Relaxed surfaces of InAu3Ag3 (Ama2)

Miller indices refer to the conventional cell with roughly a = 4.8 Å, b = 5.1 Å, c = 20.7 Å. A slab's termination, or an adsorbate's site, needn't be the most stable one. Unless it was free, the lattice is the bulk crystal's, which may come from another functional.

A (001) slab (12 Ag, 12 Au and 4 In atoms), relaxed in r2SCAN with the first 18 atoms held:
28
Lattice="4.801 0 0 0 5.1181 0 0 0 34.9325" pbc="T T F"
Au 3.601 0.857 11.619
Au 1.2 4.261 11.619
Ag 1.2 1.699 13.059
Ag 3.601 3.419 13.059
Ag 3.601 0.875 14.473
Ag 1.2 4.243 14.473
Au 1.2 1.642 15.942
Au 3.601 3.476 15.942
In 3.601 0.994 17.466
In 1.2 4.124 17.466
Au 1.2 1.639 18.985
Au 3.601 3.479 18.985
Ag 3.601 0.868 20.468
Ag 1.2 4.25 20.468
Au 1.2 1.702 21.885
Au 3.601 3.416 21.885
Ag 3.601 0.86 23.326
Ag 1.2 4.258 23.326
In 1.2 1.787 7.418
Au 3.601 0.815 8.704
Au 1.2 4.315 8.718
Ag 3.601 3.385 10.078
Ag 1.2 1.742 10.272
Ag 3.601 3.39 24.676
Ag 1.2 1.732 24.852
Au 3.601 0.814 26.201
Au 1.2 4.308 26.213
In 3.601 3.333 27.524

A (001) slab (12 Ag, 12 Au and 4 In atoms), relaxed in r2SCAN with the first 16 atoms held:
28
Lattice="4.801 0 0 0 5.1181 0 0 0 33.4084" pbc="T T F"
Au 3.601 0.857 11.619
Au 1.2 4.261 11.619
Ag 1.2 1.699 13.059
Ag 3.601 3.419 13.059
Ag 3.601 0.875 14.473
Ag 1.2 4.243 14.473
Au 1.2 1.642 15.942
Au 3.601 3.476 15.942
In 3.601 0.994 17.466
In 1.2 4.124 17.466
Au 1.2 1.639 18.985
Au 3.601 3.479 18.985
Ag 3.601 0.868 20.468
Ag 1.2 4.25 20.468
Au 1.2 1.702 21.885
Au 3.601 3.416 21.885
In 1.2 1.607 7.208
In 3.601 3.511 7.208
Au 3.601 0.865 8.698
Au 1.2 4.253 8.698
Ag 1.2 1.728 10.21
Ag 3.601 3.39 10.21
Ag 3.601 0.86 23.264
Ag 1.2 4.258 23.264
Ag 1.2 1.791 24.841
Ag 3.601 3.327 24.841
Au 3.601 0.736 26.015
Au 1.2 4.382 26.015

A (100) slab (18 Ag, 18 Au and 6 In atoms), relaxed in r2SCAN:
42
Lattice="5.1181 0 0 2.559 10.2662 0 0 0 26.4026" pbc="T T F"
In 6.018 10.258 6.769
Au 0.871 1.505 7.194
Ag 3.408 2.958 7.232
Ag 3.407 5.872 7.232
Ag 5.971 7.29 7.216
Au 3.429 8.78 7.185
Au 5.975 4.392 7.26
In 1.62 0.004 9.54
Au 4.192 1.48 9.606
Ag 1.697 2.984 9.628
Au 4.242 4.414 9.614
Ag 1.688 5.891 9.609
Ag 4.231 7.295 9.598
Au 6.737 8.802 9.586
In 3.546 0.004 12.013
Au 0.915 1.513 11.989
Ag 3.425 3.005 12.015
Au 5.962 4.418 11.996
Ag 3.411 5.871 11.999
Ag 5.991 7.279 12.003
Au 3.466 8.757 11.982
Au 4.209 1.512 14.412
Ag 1.698 2.999 14.389
Au 4.278 4.417 14.408
Ag 1.706 5.867 14.402
Ag 4.241 7.275 14.399
Au 6.762 8.755 14.422
In 4.129 10.261 14.39
Au 0.93 1.464 16.8
Ag 3.428 2.973 16.776
Au 5.999 4.396 16.789
Ag 3.428 5.878 16.794
Ag 6.002 7.281 16.804
Au 3.492 8.786 16.813
In 6.057 10.261 16.861
Au 4.264 4.393 19.144
Au 4.246 1.502 19.207
Ag 1.712 2.951 19.172
Ag 1.71 5.864 19.171
Ag 4.265 7.287 19.187
Au 6.803 8.776 19.217
In 4.217 10.251 19.633

A (010) slab (30 Ag, 30 Au and 10 In atoms), relaxed in r2SCAN:
70
Lattice="4.801 0 0 0 20.5325 0 0 0 25.482" pbc="T T F"
In 1.2 10.263 7.036
In 3.601 0.01 7.184
Ag 3.601 3.011 7.378
Au 3.601 5.887 7.445
Au 3.601 8.765 7.394
Au 3.601 11.742 7.373
Ag 3.601 14.632 7.41
Ag 3.601 17.546 7.389
Au 1.2 1.505 7.696
Au 1.2 19.034 7.704
Ag 1.2 4.411 8.014
Ag 1.2 7.336 8.03
Ag 1.2 13.19 8.014
Au 1.2 16.118 8.006
Au 3.601 1.501 9.844
Au 3.601 16.105 9.831
Ag 3.601 4.409 9.858
Ag 3.601 7.329 9.906
In 3.601 10.263 9.882
Ag 3.601 13.201 9.87
Au 3.601 19.062 9.857
In 1.2 0.007 10.255
Ag 1.2 2.978 10.539
Au 1.2 8.799 10.547
Au 1.2 11.723 10.525
Ag 1.2 17.553 10.535
Au 1.2 5.868 10.616
Ag 1.2 14.645 10.591
Ag 3.601 14.656 12.341
Ag 3.601 17.533 12.316
In 3.601 0 12.429
Ag 3.601 2.979 12.35
Au 3.601 5.859 12.365
Au 3.601 8.788 12.475
Au 3.601 11.758 12.455
Au 1.2 1.492 13.027
Au 1.2 19.054 13.007
Ag 1.2 4.39 13.141
In 1.2 10.266 13.053
Ag 1.2 13.246 13.132
Au 1.2 16.125 13.117
Ag 1.2 7.267 13.166
Ag 3.601 4.379 14.891
Ag 3.601 7.287 14.947
Ag 3.601 13.244 14.943
Au 3.601 16.134 14.866
Au 3.601 19.065 14.935
Au 3.601 1.457 14.956
In 3.601 10.273 15.227
Ag 1.2 2.934 15.612
Au 1.2 8.796 15.625
Au 1.2 11.768 15.638
Ag 1.2 14.675 15.624
Ag 1.2 17.595 15.576
In 1.2 20.53 15.6
Au 1.2 5.838 15.651
Ag 3.601 2.923 17.468
Au 3.601 5.851 17.476
Ag 3.601 14.677 17.468
Ag 3.601 17.602 17.452
Au 3.601 8.767 17.778
Au 3.601 11.771 17.786
Au 1.2 16.153 18.037
Au 1.2 1.475 18.109
Ag 1.2 4.366 18.072
Ag 1.2 7.28 18.093
Ag 1.2 13.278 18.104
Au 1.2 19.031 18.088
In 1.2 10.276 18.298
In 3.601 20.53 18.446

A (011) slab (18 Ag, 18 Au and 6 In atoms), relaxed in r2SCAN with the first 17 atoms held:
42
Lattice="4.801 0 0 0 10.5804 0 0 0 28.9173" pbc="T T F"
Au 3.601 1.225 11.526
In 1.2 2.855 11.785
Au 3.601 8.976 12.166
Ag 1.2 10.553 12.633
Ag 3.601 6.212 12.874
Ag 1.2 7.782 13.332
In 3.601 3.336 13.713
Au 1.2 4.971 13.974
Ag 3.601 0.392 14.318
Au 1.2 2.018 14.707
Ag 3.601 8.198 15.001
Au 1.2 9.8 15.47
Au 3.601 5.415 15.753
Ag 1.2 7.026 16.142
Au 3.601 2.463 16.492
In 1.2 4.093 16.751
Au 3.601 10.214 17.132
Au 3.601 7.705 7.456
Ag 1.2 9.18 7.828
Ag 3.601 4.942 8.079
Ag 1.2 6.441 8.315
In 3.601 2.094 8.631
Au 1.2 3.687 8.966
Ag 3.601 9.835 9.333
Au 1.2 0.83 9.6
Ag 3.601 6.973 10.134
Au 1.2 8.594 10.558
Au 3.601 4.144 10.86
Ag 1.2 5.79 11.17
Ag 1.2 1.256 17.62
Ag 3.601 7.374 17.839
Ag 1.2 8.943 18.211
In 3.601 4.371 18.726
Au 1.2 5.976 18.865
Ag 3.601 1.498 19.427
Ag 3.601 9.292 19.997
Au 1.2 2.915 20.118
Au 1.2 0.168 20.323
Au 3.601 6.563 20.697
Ag 1.2 8.028 20.919
Au 3.601 3.741 21.432
In 1.2 5.221 21.784
